Relaxed surfaces of LaAlO3 (R-3c)

Miller indices refer to the conventional cell with roughly a = 5.4 Å, c = 13.1 Å. A slab's termination, or an adsorbate's site, needn't be the most stable one. Unless it was free, the lattice is the bulk crystal's, which may come from another functional.

A (12-35) slab (16 Al, 16 La and 48 O atoms), relaxed in r2SCAN with the first 30 atoms held:
80
Lattice="5.3576 0 0 -2.6681 13.946 0 0 0 27.3609" pbc="T T F"
Al 0.021 12.394 11.748
La 0.016 4.13 12.113
O 2.695 4.283 12.069
O -1.238 11.057 12.242
O 1.44 11.21 12.199
Al 2.7 9.811 12.477
O 1.281 8.566 12.713
La 2.695 1.547 12.842
O -1.398 8.413 12.756
O 0.016 1.394 12.886
Al 0.021 7.228 13.207
O 0.027 13.063 13.529
La 2.705 12.91 13.572
O 4.119 5.891 13.702
O 1.44 6.044 13.659
Al 2.7 4.645 13.937
O 3.96 3.247 14.216
O 1.281 3.4 14.172
O 2.705 10.174 14.345
La 0.027 10.327 14.302
Al 0.021 2.062 14.667
La 2.705 7.744 15.032
O 0.027 7.897 14.989
O 1.44 0.878 15.118
O 4.119 0.725 15.162
Al 0.032 13.425 15.397
O -1.387 12.18 15.632
O 1.292 12.027 15.675
O 2.705 5.008 15.805
La 0.027 5.161 15.762
O 0.024 12.704 7.58
Al 0.006 11.116 8.234
O 2.798 2.728 8.518
O -1.417 10.125 8.468
O 1.393 10.075 8.474
La -0.06 3.029 8.691
Al 2.688 8.825 8.943
La 2.669 0.42 9.089
O -0.001 0.687 9.127
O -1.316 7.558 9.347
O 1.371 7.517 9.351
Al 0.01 6.271 9.662
O 1.244 4.81 9.779
O 4.078 4.888 9.777
La 2.677 11.819 9.917
O 0.025 11.732 10.001
Al 2.688 3.624 10.179
La 0.008 9.238 10.611
O 2.695 9.458 10.669
O 1.381 2.326 10.787
O 4.109 2.431 10.805
Al 0.003 1.002 11.009
La 2.693 6.667 11.259
O -1.406 13.572 11.316
O 1.281 13.722 11.274
O 0.027 6.556 11.463
Al 2.707 10.856 16.138
La 2.708 2.612 16.441
O 0.017 2.733 16.415
O 1.447 9.497 16.636
O -1.266 9.62 16.629
Al 0.037 8.298 16.842
O 1.321 6.895 17.164
O -1.328 6.97 17.166
O 0.033 13.809 17.213
La -2.637 13.898 17.161
Al 2.706 5.592 17.714
O 2.676 11.52 17.95
O 1.313 4.393 18.135
O 4.147 4.453 18.12
La 0.078 11.483 18.068
Al 0.029 3.001 18.196
O 1.295 1.692 18.544
O 4.073 1.737 18.537
La 2.731 8.709 18.529
O 0.043 8.622 18.817
Al 2.702 0.675 18.862
La 0.061 6.237 19.194
O 2.671 6.55 19.382
O 0.055 13.087 19.647
